Relaxed structures: amorphous Sb21Ge9Se70

A learned potential made each cell by melting and quenching, and DFT then relaxed it at 0 K.

A cell of the glass, with its volume free (Ge9Sb20Se68), relaxed in r2SCAN+rVV10:
97
Lattice="14.4205 0 0 0 14.4205 0 0 0 14.4205" pbc="T T T"
Sb 4.037 6.208 0.039
Ge 13.629 12.624 0.138
Sb 11.323 0.892 0.234
Se 13.406 8.42 0.307
Se 11.347 11.973 0.311
Sb 2.093 1.508 0.424
Se 8.219 2.116 0.704
Se 9.565 6.906 0.77
Se 2.714 13.369 0.789
Ge 1.283 8.165 0.886
Se 13.632 4.231 0.951
Se 4.477 2.593 1.101
Se 5.42 8.129 1.252
Sb 7.489 5.523 1.62
Se 1.572 6.237 2.219
Se 2.197 10.024 2.177
Se 8.379 10.271 2.265
Se 0.21 12.602 2.335
Se 8.541 3.377 2.669
Se 5.223 13.418 2.667
Se 11.679 0.69 2.78
Ge 9.238 8.119 2.771
Sb 10.868 12.614 2.84
Se 4.142 8.948 3.049
Ge 3.816 3.222 3.226
Sb 12.937 6.687 3.168
Se 7.503 13.633 3.289
Se 1.505 2.963 3.635
Se 13.057 11.462 3.644
Se 4.82 5.268 3.889
Se 7.771 6.684 3.947
Se 11.182 8.551 3.989
Se 11.843 4.615 4.315
Sb 7.366 11.224 4.495
Sb 2.926 6.826 4.79
Ge 4.431 14.158 4.785
Se 4.973 2.072 5.081
Se 2.142 13.975 5.345
Se 13.987 7.328 5.497
Se 9.367 12.341 5.781
Sb 2.226 2.129 6.102
Sb 11.636 6.417 6.234
Se 8.095 8.787 6.223
Se 5.686 13.276 6.619
Se 2.23 4.904 6.741
Se 4.784 7.638 6.673
Se 4.586 11.2 6.722
Se 9.439 3.286 6.908
Se 14.178 2.223 6.966
Se 0.871 10.679 7.008
Se 12.253 13.117 6.99
Se 11.933 9.467 7.289
Sb 7.865 5.366 7.406
Sb 9.517 10.362 7.443
Se 8.508 1.319 7.889
Ge 4.146 5.748 7.9
Sb 2.646 12.133 8.199
Se 5.776 4.036 8.264
Se 12.87 5.577 8.456
Se 3.068 1.787 8.636
Sb 13.331 11.331 8.553
Sb 12.166 0.405 8.877
Ge 0.759 1.729 9.07
Se 6.661 8.887 9.551
Se 8.959 5.918 9.711
Sb 11.052 4.324 9.89
Se 0.065 13.988 9.863
Se 3.425 6.648 9.985
Se 8.623 10.033 9.989
Se 2.893 10.213 10.031
Se 7.896 1.643 10.074
Se 6.006 12.642 10.205
Sb 11.705 7.859 10.266
Ge 5.149 10.463 10.578
Se 10.665 13.548 10.599
Se 14.237 8.532 10.65
Se 14.011 2.779 10.86
Se 3.097 4.612 11.16
Sb 0.506 5.17 11.415
Se 9.814 1.121 11.477
Se 11.725 5.802 11.955
Se 11.152 9.777 12.115
Sb 7.708 12.757 12.186
Se 2.892 1.33 12.387
Se 6.347 4.182 12.386
Ge 13.439 9.584 12.623
Se 6.062 6.475 12.758
Se 0.4 11.478 12.837
Sb 3.823 13.331 12.846
Se 5.204 9.959 12.919
Se 7.504 10.312 13.111
Se 2.465 7.929 13.255
Se 8.459 3.696 13.36
Se 13.739 0.416 13.709
Se 1.024 4.197 13.822
Se 6.161 14.032 13.781
Se 11.653 3.482 14.412

A cell of the glass, with its volume free (Ge9Sb22Se72), relaxed in r2SCAN+rVV10:
103
Lattice="14.5759 0 0 0 14.5759 0 0 0 14.5759" pbc="T T T"
Se 6.532 12.202 0.005
Se 10.49 13.676 0.105
Se 5.023 8.759 0.25
Se 14.146 14.015 0.207
Se 9.624 10.049 0.416
Se 10.173 2.081 0.952
Se 7.186 4.129 1.235
Se 13.635 5.206 1.229
Sb 7.657 1.539 1.276
Se 1.41 8.205 1.296
Sb 13.616 2.536 1.413
Ge 4.602 12.44 1.358
Sb 1.738 5.621 1.844
Se 13.886 11.234 1.77
Se 4.948 3.98 1.977
Se 4.577 0.098 2.274
Se 1.405 2.219 2.269
Se 12.021 8.124 2.486
Ge 14.201 9.029 2.65
Se 4.713 6.168 2.756
Sb 9.967 11.017 2.832
Se 8.275 13.024 2.915
Se 10.096 5.312 3.032
Ge 10.358 2.969 3.204
Se 8.201 9.147 3.221
Se 4.274 10.928 3.19
Sb 12.565 5.819 3.618
Se 13.284 12.29 3.753
Se 12.475 2.484 4.068
Se 1.017 13.006 4.084
Se 8.405 2.063 4.24
Se 3.919 14.172 4.506
Sb 9.523 14.284 4.831
Se 5.209 12.261 4.9
Se 14.5 8.705 4.957
Se 5.063 3.096 5.248
Se 1.746 5.343 5.195
Sb 4.264 5.681 5.382
Se 4.63 8.315 5.564
Ge 8.517 8.85 5.555
Se 0.754 0.176 5.663
Sb 1.507 10.425 6.107
Se 7.891 6.652 6.19
Se 10.773 9.272 6.242
Se 10.648 11.661 6.382
Se 7.735 14.072 6.725
Se 7.107 10.258 6.827
Sb 10.366 6.293 7.023
Se 10.152 3.71 7.17
Se 13.934 11.317 7.195
Sb 12.762 2.938 7.445
Se 13.322 5.591 7.431
Se 2.145 14.038 7.403
Se 4.855 2.644 7.504
Se 11.805 0.038 7.599
Ge 8.571 11.999 7.556
Sb 1.312 5.512 7.818
Se 1.458 2.897 7.906
Ge 4.013 8.085 7.853
Se 1.655 8.429 7.997
Se 4.319 5.733 8.21
Se 7.05 2.322 8.31
Sb 0.282 12.982 8.945
Se 10.131 6.89 9.529
Se 4.934 9.512 9.464
Se 7.094 4.26 9.708
Ge 11.455 0.598 9.8
Se 2.152 11.353 9.829
Se 8.813 11.803 9.861
Se 12.707 2.637 10.088
Sb 6.989 7.915 10.069
Se 13.742 8.432 10.064
Sb 9.654 4.358 10.226
Se 5.632 13.765 10.433
Se 9.272 1.248 10.564
Sb 1.442 2.684 10.589
Se 0.852 5.292 10.62
Se 4.046 2.971 10.798
Ge 0.868 9.772 11.07
Se 12.324 13.499 11.264
Ge 4.191 0.72 11.548
Se 1.996 14.449 11.52
Sb 12.08 9.674 11.697
Sb 7.947 13.789 11.667
Se 5.862 6.345 11.849
Se 2.656 8.434 11.868
Se 7.804 9.432 12.063
Se 12.399 5.92 12.198
Se 8.951 4.926 12.722
Se 14.157 10.847 12.755
Sb 0.977 6.783 12.947
Se 7.105 1.637 13.097
Sb 4.877 10.714 13.125
Sb 12.298 0.527 13.307
Se 0.142 2.803 13.348
Se 11.149 4.389 13.44
Se 10.335 11.677 13.387
Se 11.848 7.806 13.531
Se 4.905 1.052 13.831
Sb 7.103 7.586 13.8
Se 2.823 5.359 14.086
Sb 1.651 0.968 14.346
Se 2.865 11.856 14.444

A cell of the glass, with its volume free (Ge9Sb20Se68), relaxed in r2SCAN+rVV10:
97
Lattice="14.454 0 0 0 14.454 0 0 0 14.454" pbc="T T T"
Sb 5.083 3.795 0.275
Sb 8.964 8.155 0.377
Se 10.314 10.581 0.566
Se 6.534 9.238 0.824
Se 13.764 11.8 0.813
Se 14.069 2.2 0.928
Se 1.214 10.437 0.946
Se 5.272 6.112 1.425
Sb 12.472 4.104 1.618
Se 7.838 13.359 1.592
Ge 1.918 4.638 2.137
Se 3.092 13.637 2.089
Se 9.673 2.316 2.29
Se 5.695 2.315 2.391
Se 14.328 5.791 2.442
Ge 9.352 11.666 2.384
Ge 2.137 11.629 2.798
Sb 8.159 4.385 2.863
Ge 12.988 11.334 3.021
Se 3.55 6.1 3.091
Se 10.08 6.202 3.19
Se 2.076 2.574 3.312
Se 12.442 9.052 3.345
Se 3.834 10.008 3.406
Se 11.164 12.804 3.508
Se 7.927 10.204 3.634
Sb 5.772 11.764 3.632
Se 11.983 3.198 4.079
Se 0.398 11.978 4.436
Sb 4.297 3.197 4.477
Se 0.236 1.218 5.377
Se 7.793 3.645 5.36
Se 1.21 8.084 5.439
Se 4 0.765 5.515
Se 13.838 3.423 5.501
Ge 10.352 6.338 5.53
Sb 6.435 0.012 5.667
Sb 13.284 8.991 5.827
Se 10.41 0.953 5.886
Se 4.83 8.02 6.011
Se 8.947 8.154 6.092
Se 5.606 12.044 6.19
Se 12.591 6.484 6.258
Sb 2.965 9.702 6.554
Se 9.457 4.476 6.811
Se 2.648 5.293 6.837
Se 9.41 12.177 7.011
Se 13.682 0.197 7.292
Sb 11.653 2.288 7.704
Ge 9.25 14.419 7.726
Se 7.014 0.636 8.118
Se 2.19 3.377 8.063
Ge 8.225 7.423 8.222
Se 4.389 2.529 8.32
Se 6.626 5.645 8.308
Sb 4.248 6.76 8.295
Se 2.411 13.172 8.428
Se 14.276 10.533 8.559
Se 0.966 0.483 8.956
Se 7.095 9.368 8.986
Se 10.954 9.735 9.039
Ge 8.89 10.905 8.973
Se 3.184 8.931 9.128
Se 10.135 6.716 9.542
Se 10.455 0.851 9.553
Sb 12.266 11.913 9.613
Se 1.537 11.493 9.861
Se 9.443 4.712 10.536
Ge 4.391 3.391 10.551
Se 13.319 2.439 10.657
Se 3.647 5.627 10.739
Se 8.556 12.443 10.717
Se 0.265 4.239 11.137
Se 6.578 3.04 11.421
Sb 4.254 14.23 11.452
Se 2.866 1.962 11.704
Sb 7.235 5.592 11.654
Se 0.823 8.614 11.802
Se 13.822 0.501 11.917
Sb 12.686 8.797 11.877
Se 5.416 10.508 12.019
Se 12.635 11.427 12.089
Se 8.936 8.682 12.28
Se 13.332 5.39 12.718
Se 2.358 12.934 12.669
Sb 7.896 11.037 12.865
Se 10.868 2.549 13.023
Se 5.241 8.571 13.41
Se 5.601 14.281 13.684
Sb 0.525 7.07 13.893
Sb 12.377 0.711 14.094
Se 7.831 5.475 14.187
Sb 8.7 2.067 14.344
Se 9.263 13.979 14.261
Se 2.473 4.016 14.398
Se 12.667 8.168 14.434
Sb 4.138 12.269 14.438

A cell of the glass, with its volume free (Ge9Sb22Se72), relaxed in r2SCAN+rVV10:
103
Lattice="14.6934 0 0 0 14.6934 0 0 0 14.6934" pbc="T T T"
Se 1.337 8.525 0.285
Se 3.532 14.197 0.744
Ge 2.722 11.961 0.855
Se 13.59 1.586 1.043
Se 13.388 5.297 1.038
Sb 8.486 14.342 1.142
Se 4.43 10.304 1.179
Sb 7.795 3.854 1.315
Ge 11.308 11.789 1.255
Ge 14.587 10.05 1.395
Se 5.516 5.111 1.525
Se 6.209 11.779 1.535
Se 10.103 1.704 1.567
Se 2.518 2.915 1.754
Ge 0.204 6.976 1.758
Se 9.802 10.098 1.892
Se 9.254 5.538 2.64
Se 1.055 11.734 2.579
Se 13.437 8.548 2.849
Sb 3.617 0.9 3.011
Se 1.999 6.09 3.069
Se 12.204 12.985 3.123
Se 6.336 7.98 3.377
Se 7.414 2.33 3.459
Se 1.318 0.063 3.778
Se 2.543 8.29 3.822
Se 9.941 13.404 3.965
Sb 5.99 12.572 4.088
Sb 9.817 2.851 4.427
Se 4.768 5.436 4.634
Sb 7.895 6.318 4.778
Se 4.186 10.933 4.946
Se 12.506 4.746 5.104
Se 10.033 7.773 5.131
Se 7.795 11.041 5.117
Ge 6.036 9.436 5.204
Se 3.502 3.54 5.339
Se 9.898 0.364 5.59
Sb 14.621 6.249 5.697
Se 2.196 8.225 6.131
Se 11.615 10.807 6.055
Se 13.301 14.388 6.131
Sb 1.094 0.457 6.363
Se 5.728 0.838 6.408
Se 9.188 3.964 6.734
Se 0.639 11.252 6.79
Sb 10.941 6.007 6.858
Sb 4.341 6.375 7.061
Se 6.228 8.2 7.221
Ge 13.206 12.227 7.207
Ge 4.728 2.802 7.271
Se 0.807 4.503 7.471
Se 13.261 7.761 7.488
Se 2.006 13.008 7.538
Se 9.84 10.628 7.579
Sb 13.316 3.029 7.704
Se 6.073 4.502 8.119
Sb 7.32 0.231 8.374
Se 6.495 12.454 8.366
Se 2.971 2.289 8.824
Se 9.38 7.075 8.882
Sb 10.359 13.512 8.981
Se 14.385 1.174 9.298
Se 12.045 4.637 9.331
Se 10.47 9.055 9.265
Se 12.657 12.345 9.494
Sb 14.03 6.38 9.598
Se 3.857 0.336 9.819
Se 3.141 10.434 9.828
Se 11.1 1.189 10.037
Se 3.413 6.63 10.091
Se 5.983 1.148 10.399
Se 1.954 8.486 10.365
Se 9.056 2.221 10.618
Ge 7.018 12.035 10.628
Se 12.951 8.267 11.044
Se 6.785 9.726 11.055
Se 9.171 12.861 11.21
Ge 14.328 1.449 11.633
Sb 4.389 10.452 12.144
Se 5.315 12.875 12.086
Se 13.431 3.539 12.274
Se 6.242 5.002 12.267
Sb 8.186 6.95 12.375
Se 13.261 14.168 12.394
Sb 4.478 6.841 12.486
Se 10.276 9.169 12.745
Se 1.687 1.199 12.87
Se 8.727 2.377 12.947
Se 13.426 7.092 13.049
Se 9.978 5.339 13.327
Se 1.816 11.76 13.382
Se 2.678 5.384 13.719
Se 7.242 0.71 13.761
Sb 8.425 10.211 14.292
Se 10.244 13.171 14.344
Sb 0.364 14.056 14.262
Sb 0.266 3.463 14.436
Sb 11.235 7.355 14.433
Se 11.578 1.951 14.478
Se 13.117 11.117 14.53
Sb 4.332 3.555 14.566
Se 7.296 7.883 14.663

A cell of the glass, with its volume free (Ge9Sb20Se68), relaxed in r2SCAN+rVV10:
97
Lattice="14.3325 0 0 0 14.3325 0 0 0 14.3325" pbc="T T T"
Se 8.84 2.785 0.552
Se 5.44 4.882 0.796
Se 8.64 6.711 0.823
Se 4.333 11.751 0.761
Ge 13.013 9.259 0.893
Se 14.324 0.258 1.338
Se 12.925 6.879 1.31
Se 11.53 12.346 1.333
Se 8.102 12.87 1.442
Se 3.841 1.209 1.622
Se 10.927 10.091 1.604
Sb 1.525 2.385 1.664
Sb 6.239 7.166 1.862
Se 0.598 10.221 1.929
Se 3.68 8.019 2.094
Ge 6.195 11.655 2.259
Se 7.383 2.694 2.541
Sb 3.164 13.22 2.611
Se 11.107 1.503 2.706
Se 7.333 9.625 2.752
Se 11.778 7.145 3.365
Ge 9.072 1.769 3.904
Se 3.849 9.168 4.075
Se 5.237 12.748 4.137
Se 1.15 2.256 4.272
Sb 0.513 4.752 4.312
Se 12.242 0.255 4.381
Se 6.688 6.235 4.44
Se 8.373 13.893 4.469
Se 13.427 8.114 4.796
Se 10.557 10.899 4.845
Se 5.627 2.52 4.898
Sb 4.375 5.103 4.865
Se 12.332 4.463 5.178
Ge 10.486 13.216 5.273
Se 3.007 7.531 5.522
Sb 6.804 8.827 5.783
Se 1.432 12.084 5.838
Se 9.421 2.929 5.927
Se 9.206 7.936 6.141
Ge 7.175 2.702 6.649
Se 13.598 11.912 6.608
Se 12.802 2.8 6.805
Se 1.263 5.113 6.762
Se 3.558 0.243 6.983
Sb 13.486 6.726 6.995
Se 7.629 11.338 7.03
Sb 10.004 10.207 7.289
Se 4.196 10.591 7.432
Se 4.479 4.844 7.491
Se 0.801 8.749 7.565
Se 10.434 13.399 7.685
Se 6.799 4.715 7.882
Se 7.297 0.779 8.034
Se 10.053 5.051 8.29
Sb 2.645 12.527 8.266
Sb 12.814 14.277 8.317
Se 6.468 8.035 8.438
Se 13.705 10.341 8.468
Ge 5.059 0.685 8.777
Sb 3.841 7.828 8.823
Sb 12.266 3.942 9.139
Sb 6.248 10.7 9.262
Se 11.321 1.638 9.956
Se 4.446 2.57 10.07
Se 4.824 13.177 10.227
Se 0.82 1.935 10.285
Sb 9.69 6.584 10.346
Se 11.872 8.089 10.274
Se 9.048 11.213 10.455
Se 13.223 12.966 10.526
Se 0.618 5.763 10.611
Se 3.354 9.686 10.752
Se 4.381 6.161 10.903
Se 8.685 2.772 11.424
Se 7.371 0.774 11.662
Ge 0.969 3.735 11.826
Se 7.261 4.55 11.846
Sb 13.199 0.984 11.901
Se 7.024 8.338 11.906
Se 10.931 5.042 12.021
Sb 3.663 1.234 12.139
Sb 13 6.667 12.139
Ge 3.741 7.92 12.269
Sb 9.169 9.725 12.484
Se 13.411 9.915 12.959
Se 2.981 3.649 13.058
Sb 10.945 12.505 13.155
Se 13.504 3.315 13.321
Se 11.005 0.687 13.413
Se 5.978 1.163 13.466
Se 8.17 12.13 13.49
Se 0.552 13.918 13.532
Se 1.935 7.542 13.733
Se 5.555 8.754 13.712
Sb 1.541 10.157 13.84
Ge 7.643 4.74 14.233

A cell of the glass, with its volume free (Ge9Sb22Se72), relaxed in r2SCAN+rVV10:
103
Lattice="14.5434 0 0 0 14.5434 0 0 0 14.5434" pbc="T T T"
Se 3.097 1.34 0.042
Se 6.916 6.476 0.094
Sb 10.437 12.943 0.122
Se 12.797 1.249 0.501
Se 1.616 7.161 0.715
Sb 8.595 2.227 0.956
Se 3.03 13.719 1.051
Se 7.173 11.864 1.207
Se 12.421 5.74 1.409
Ge 14.029 13.972 1.421
Sb 4.901 2.628 1.558
Se 9.261 8.128 1.81
Ge 0.129 5.917 2.099
Se 12.781 12.088 2.093
Se 1.075 3.784 2.19
Se 4.641 9.808 2.178
Ge 6.619 5.937 2.345
Se 6.028 0.449 2.4
Sb 13.467 2.433 2.779
Se 7.547 3.787 2.913
Se 11.06 9.162 2.954
Se 0.606 0.475 3.203
Se 5.855 11.662 3.16
Se 4.506 5.914 3.314
Se 1.168 11.108 3.305
Sb 10.462 12.843 3.391
Se 2.805 9.332 3.486
Se 8.044 7.358 3.716
Sb 11.94 6.77 3.77
Se 10.507 0.83 3.905
Se 14.494 7.152 4.13
Se 3.307 2.666 4.671
Sb 7.979 10.341 4.959
Se 10.189 4.282 5.216
Se 7.887 12.96 5.181
Se 3.287 13.466 5.223
Se 0.464 11.087 5.509
Sb 5.361 4.032 5.558
Se 11.803 12.677 5.668
Se 12.453 4.038 5.777
Sb 4.494 7.971 5.968
Se 5.582 10.383 6.001
Sb 11.766 9.855 6.125
Ge 4.011 0.972 6.184
Se 14.438 0.621 6.275
Sb 9.88 14.345 6.428
Se 6.241 1.511 6.492
Se 8.817 3.243 6.803
Sb 1.455 13.153 6.998
Se 11.138 7.256 7.058
Se 9.376 9.844 7.137
Se 3.571 4.974 7.295
Se 6.636 7.125 7.264
Se 12.812 5.712 7.521
Se 1.099 7.709 7.712
Se 3.056 9.054 7.967
Se 11.443 1.74 8.173
Se 2.868 1.248 8.327
Ge 13.76 1.276 8.435
Se 12.828 10.643 8.36
Se 4.782 12.425 8.491
Sb 8.817 5.113 8.699
Se 10.321 12.7 8.98
Sb 5.051 6.16 9.084
Ge 14.161 8.89 9.185
Se 0.089 3.331 9.289
Se 6.849 10.131 9.403
Se 6.639 4.189 9.746
Ge 4.128 14.319 9.715
Se 7.72 14.281 9.67
Se 13.755 14.159 10.119
Sb 11.178 0.194 10.364
Se 13.092 7.136 10.432
Se 10.29 3.967 10.516
Se 0.703 10.555 10.547
Se 10.788 7.87 10.62
Sb 4.013 11.112 10.678
Sb 8.274 11.978 10.788
Se 5.958 0.749 10.875
Se 7.59 8.462 10.896
Se 3.126 3.59 11.199
Se 1.841 7.184 11.448
Se 2.74 13.352 11.378
Sb 0.774 2.474 11.651
Sb 12.163 10.648 12.194
Se 5.968 11.704 12.4
Sb 8.842 4.959 12.458
Ge 1.113 9.198 12.469
Se 10.421 7.112 12.807
Se 12.401 13.2 12.946
Se 14.24 4.4 13.068
Se 3.604 4.451 13.329
Ge 1.603 5.76 13.348
Se 8.623 14.31 13.319
Sb 6.889 9.359 13.364
Se 2.995 10.199 13.574
Se 4.527 8.309 13.725
Se 13.722 9.312 13.834
Se 10.16 10.465 13.886
Se 6.525 2.576 13.962
Se 10.278 3.719 14.206
Se 1.109 12.981 14.484
Sb 6.155 14.053 14.459
